Relaxed structures from a DFT study of CH3C(CH)CH3 adsorbed on Al-terminated Al3Ti(110)

They can include metastable forms and reference structures, such as a clean host or a free molecule. Learned potentials proposed many of the starting structures, and made any amorphous part.

A slab (Al66C4H7Ti18), relaxed in rev-vdW-DF2 with the first 48 atoms held:
95
Lattice="10.842 0 0 -2.7105 12.9145 0 0 0 25" pbc="T T F"
Al 1.355 2.152 6
Al 4.066 2.152 6
Al 6.776 2.152 6
Al 9.487 2.152 6
Al -1.355 6.457 6
Al 1.355 6.457 6
Al 4.066 6.457 6
Al 6.776 6.457 6
Al -1.355 10.762 6
Al 1.355 10.762 6
Al 4.066 10.762 6
Al 6.776 10.762 6
Al 0 0 7.355
Ti 2.711 0 7.355
Al 5.421 0 7.355
Ti 8.132 0 7.355
Ti 0 4.305 7.355
Al 2.71 4.305 7.355
Ti 5.421 4.305 7.355
Al 8.132 4.305 7.355
Al 0 8.61 7.355
Ti 2.711 8.61 7.355
Al 5.421 8.61 7.355
Ti 8.131 8.61 7.355
Al 1.355 2.152 8.71
Al 4.066 2.152 8.71
Al 6.776 2.152 8.71
Al 9.487 2.152 8.71
Al -1.355 6.457 8.71
Al 1.355 6.457 8.71
Al 4.066 6.457 8.71
Al 6.776 6.457 8.71
Al -1.355 10.762 8.71
Al 1.355 10.762 8.71
Al 4.066 10.762 8.71
Al 6.776 10.762 8.71
Ti 0 0 10.066
Al 2.711 0 10.066
Ti 5.421 0 10.066
Al 8.132 0 10.066
Al 0 4.305 10.066
Ti 2.71 4.305 10.066
Al 5.421 4.305 10.066
Ti 8.132 4.305 10.066
Ti 0 8.61 10.066
Al 2.711 8.61 10.066
Ti 5.421 8.61 10.066
Al 8.131 8.61 10.066
Al 1.356 2.151 11.401
Al 4.073 2.168 11.441
Al 6.768 2.155 11.401
Al 9.48 2.155 11.408
Al 1.363 6.452 11.409
Al 4.073 6.456 11.403
Al 6.777 6.457 11.402
Al 9.484 6.453 11.411
Al -1.354 10.76 11.406
Al 1.355 10.763 11.406
Al 4.067 10.764 11.408
Al 6.776 10.759 11.404
Ti 0.007 4.316 12.774
Ti 2.715 8.616 12.785
Ti 8.137 8.611 12.78
Ti -0.005 12.908 12.775
Ti 5.429 12.905 12.769
Al 2.7 4.307 12.922
Ti 5.429 4.286 12.891
Al 8.15 4.317 12.943
Al 2.715 12.913 12.911
Al 0.004 8.618 12.963
Al 5.425 8.623 12.953
Al -2.709 12.907 12.954
Al 6.921 2.068 14.044
Al 4.051 6.497 14.046
Al 6.801 6.5 14.041
Al 3.935 2.052 14.094
Al 1.315 2.163 14.054
Al 9.534 2.17 14.054
Al -1.343 6.476 14.068
Al 1.358 6.467 14.064
Al -1.352 10.767 14.06
Al 1.355 10.765 14.061
Al 4.071 10.768 14.063
Al 6.779 10.769 14.057
H 5.45 4.165 14.969
C 5.36 3.035 15.082
H 5.258 0.599 16.238
C 6.078 2.616 16.216
H 7.264 4.429 16.378
C 5.807 1.298 16.888
C 6.936 3.577 16.993
H 6.737 0.813 17.225
H 7.826 3.079 17.409
H 5.188 1.472 17.79
H 6.362 3.977 17.85

A slab (Al66C4H7Ti18), relaxed in rev-vdW-DF2 with the first 48 atoms held:
95
Lattice="10.842 0 0 -2.7105 12.9145 0 0 0 25" pbc="T T F"
Al 1.355 2.152 6
Al 4.066 2.152 6
Al 6.776 2.152 6
Al 9.487 2.152 6
Al -1.355 6.457 6
Al 1.355 6.457 6
Al 4.066 6.457 6
Al 6.776 6.457 6
Al -1.355 10.762 6
Al 1.355 10.762 6
Al 4.066 10.762 6
Al 6.776 10.762 6
Al 0 0 7.355
Ti 2.711 0 7.355
Al 5.421 0 7.355
Ti 8.132 0 7.355
Ti 0 4.305 7.355
Al 2.71 4.305 7.355
Ti 5.421 4.305 7.355
Al 8.132 4.305 7.355
Al 0 8.61 7.355
Ti 2.711 8.61 7.355
Al 5.421 8.61 7.355
Ti 8.131 8.61 7.355
Al 1.355 2.152 8.71
Al 4.066 2.152 8.71
Al 6.776 2.152 8.71
Al 9.487 2.152 8.71
Al -1.355 6.457 8.71
Al 1.355 6.457 8.71
Al 4.066 6.457 8.71
Al 6.776 6.457 8.71
Al -1.355 10.762 8.71
Al 1.355 10.762 8.71
Al 4.066 10.762 8.71
Al 6.776 10.762 8.71
Ti 0 0 10.066
Al 2.711 0 10.066
Ti 5.421 0 10.066
Al 8.132 0 10.066
Al 0 4.305 10.066
Ti 2.71 4.305 10.066
Al 5.421 4.305 10.066
Ti 8.132 4.305 10.066
Ti 0 8.61 10.066
Al 2.711 8.61 10.066
Ti 5.421 8.61 10.066
Al 8.131 8.61 10.066
Al 1.356 2.151 11.401
Al 4.073 2.168 11.441
Al 6.768 2.155 11.4
Al 9.48 2.155 11.408
Al 1.363 6.452 11.409
Al 4.073 6.456 11.403
Al 6.777 6.457 11.402
Al 9.484 6.453 11.411
Al -1.354 10.759 11.406
Al 1.355 10.763 11.406
Al 4.067 10.764 11.408
Al 6.776 10.759 11.404
Ti 0.008 4.316 12.774
Ti 2.715 8.616 12.786
Ti 8.137 8.61 12.78
Ti -0.005 12.908 12.775
Ti 5.429 12.905 12.769
Al 2.7 4.307 12.922
Ti 5.429 4.286 12.891
Al 8.15 4.317 12.942
Al 2.715 12.912 12.911
Al 0.004 8.617 12.963
Al 5.425 8.623 12.953
Al -2.709 12.907 12.954
Al 6.921 2.068 14.043
Al 4.051 6.496 14.046
Al 6.801 6.5 14.042
Al 3.935 2.05 14.094
Al 1.315 2.163 14.054
Al 9.534 2.17 14.054
Al -1.343 6.475 14.068
Al 1.358 6.466 14.064
Al -1.352 10.767 14.06
Al 1.355 10.765 14.061
Al 4.071 10.767 14.063
Al 6.779 10.769 14.057
H 5.45 4.162 14.971
C 5.36 3.032 15.084
H 5.261 0.595 16.237
C 6.078 2.613 16.218
H 7.271 4.421 16.379
C 5.81 1.293 16.887
C 6.933 3.575 16.997
H 6.74 0.809 17.222
H 7.816 3.077 17.426
H 5.192 1.465 17.79
H 6.352 3.985 17.844

A slab (Al66C4H7Ti18), relaxed in rev-vdW-DF2 with the first 48 atoms held:
95
Lattice="10.842 0 0 -2.7105 12.9145 0 0 0 25" pbc="T T F"
Al 1.355 2.152 6
Al 4.066 2.152 6
Al 6.776 2.152 6
Al 9.487 2.152 6
Al -1.355 6.457 6
Al 1.355 6.457 6
Al 4.066 6.457 6
Al 6.776 6.457 6
Al -1.355 10.762 6
Al 1.355 10.762 6
Al 4.066 10.762 6
Al 6.776 10.762 6
Al 0 0 7.355
Ti 2.711 0 7.355
Al 5.421 0 7.355
Ti 8.132 0 7.355
Ti 0 4.305 7.355
Al 2.71 4.305 7.355
Ti 5.421 4.305 7.355
Al 8.132 4.305 7.355
Al 0 8.61 7.355
Ti 2.711 8.61 7.355
Al 5.421 8.61 7.355
Ti 8.131 8.61 7.355
Al 1.355 2.152 8.71
Al 4.066 2.152 8.71
Al 6.776 2.152 8.71
Al 9.487 2.152 8.71
Al -1.355 6.457 8.71
Al 1.355 6.457 8.71
Al 4.066 6.457 8.71
Al 6.776 6.457 8.71
Al -1.355 10.762 8.71
Al 1.355 10.762 8.71
Al 4.066 10.762 8.71
Al 6.776 10.762 8.71
Ti 0 0 10.066
Al 2.711 0 10.066
Ti 5.421 0 10.066
Al 8.132 0 10.066
Al 0 4.305 10.066
Ti 2.71 4.305 10.066
Al 5.421 4.305 10.066
Ti 8.132 4.305 10.066
Ti 0 8.61 10.066
Al 2.711 8.61 10.066
Ti 5.421 8.61 10.066
Al 8.131 8.61 10.066
Al 1.347 2.147 11.409
Al 4.069 2.149 11.411
Al 6.776 2.153 11.4
Al 9.48 2.15 11.404
Al 1.355 6.455 11.405
Al 4.066 6.459 11.407
Al 6.777 6.458 11.407
Al 9.485 6.454 11.405
Al -1.356 10.761 11.402
Al 1.362 10.764 11.407
Al 4.074 10.764 11.401
Al 6.769 10.778 11.44
Ti 2.703 0.011 12.774
Ti -0.004 4.305 12.782
Ti 5.417 4.312 12.783
Ti 2.703 8.598 12.768
Ti 8.138 8.605 12.776
Al 0.011 0.004 12.92
Al 5.403 0.011 12.946
Al 5.417 8.608 12.911
Ti 5.412 12.895 12.892
Al 2.707 4.314 12.963
Al 8.128 4.317 12.953
Al -0.001 8.602 12.954
Al 6.751 2.195 14.041
Al 9.5 2.192 14.048
Al 3.921 10.677 14.044
Al 1.354 2.162 14.064
Al 4.055 2.171 14.068
Al 1.354 6.465 14.058
Al 4.061 6.464 14.062
Al 6.776 6.46 14.061
Al 9.484 6.462 14.059
Al 6.907 10.662 14.093
Al -1.314 10.774 14.053
Al 1.309 10.779 14.055
H 5.39 12.773 14.97
C 5.483 11.644 15.084
H 5.591 9.209 16.24
C 4.771 11.226 16.221
H 6.298 0.124 16.388
C 5.044 9.907 16.891
C 3.911 12.184 16.999
H 4.116 9.421 17.23
H 3.019 11.685 17.41
H 5.665 10.081 17.791
H 4.483 12.578 17.86

A slab (Al66C4H7Ti18), relaxed in rev-vdW-DF2 with the first 48 atoms held:
95
Lattice="10.842 0 0 -2.7105 12.9145 0 0 0 25" pbc="T T F"
Al 1.355 2.152 6
Al 4.066 2.152 6
Al 6.776 2.152 6
Al 9.487 2.152 6
Al -1.355 6.457 6
Al 1.355 6.457 6
Al 4.066 6.457 6
Al 6.776 6.457 6
Al -1.355 10.762 6
Al 1.355 10.762 6
Al 4.066 10.762 6
Al 6.776 10.762 6
Al 0 0 7.355
Ti 2.711 0 7.355
Al 5.421 0 7.355
Ti 8.132 0 7.355
Ti 0 4.305 7.355
Al 2.71 4.305 7.355
Ti 5.421 4.305 7.355
Al 8.132 4.305 7.355
Al 0 8.61 7.355
Ti 2.711 8.61 7.355
Al 5.421 8.61 7.355
Ti 8.131 8.61 7.355
Al 1.355 2.152 8.71
Al 4.066 2.152 8.71
Al 6.776 2.152 8.71
Al 9.487 2.152 8.71
Al -1.355 6.457 8.71
Al 1.355 6.457 8.71
Al 4.066 6.457 8.71
Al 6.776 6.457 8.71
Al -1.355 10.762 8.71
Al 1.355 10.762 8.71
Al 4.066 10.762 8.71
Al 6.776 10.762 8.71
Ti 0 0 10.066
Al 2.711 0 10.066
Ti 5.421 0 10.066
Al 8.132 0 10.066
Al 0 4.305 10.066
Ti 2.71 4.305 10.066
Al 5.421 4.305 10.066
Ti 8.132 4.305 10.066
Ti 0 8.61 10.066
Al 2.711 8.61 10.066
Ti 5.421 8.61 10.066
Al 8.131 8.61 10.066
Al 1.355 2.154 11.397
Al 4.067 2.155 11.398
Al 6.781 2.155 11.414
Al 9.485 2.153 11.411
Al 1.354 6.458 11.402
Al 4.062 6.458 11.405
Al 6.773 6.457 11.405
Al 9.48 6.453 11.403
Al 1.347 10.757 11.403
Al 4.063 10.763 11.416
Al 6.777 10.761 11.406
Al -1.345 10.754 11.462
Ti 2.713 0.039 12.744
Ti -0.004 4.321 12.784
Ti 5.421 4.314 12.782
Ti 2.71 8.605 12.765
Ti 8.116 8.6 12.761
Ti 5.42 12.912 12.787
Al -0.009 8.602 12.855
Al 5.416 8.603 12.948
Al 5.408 0.005 13.003
Al 2.708 4.323 12.954
Al 8.13 4.312 12.967
Al -2.694 12.902 13.014
Al 1.35 2.18 14.04
Al 4.069 2.181 14.041
Al 6.779 2.159 14.067
Al 9.481 2.158 14.064
Al -1.361 6.486 14.058
Al 1.348 6.476 14.057
Al 4.06 6.469 14.058
Al 6.776 6.465 14.057
Al 1.37 10.722 14.09
Al 4.063 10.748 14.067
Al 6.761 10.746 14.058
Al -1.384 10.705 14.194
C -0.084 10.283 15.722
H 0.024 9.195 15.868
H 2.562 0.033 15.951
C 0.485 11.029 16.728
C 0.367 12.517 16.82
H 4.066 0.085 16.919
H 1.305 9.29 17.73
H -0.204 12.782 17.727
C 1.252 10.38 17.843
H 2.28 10.782 17.884
H 0.791 10.617 18.817
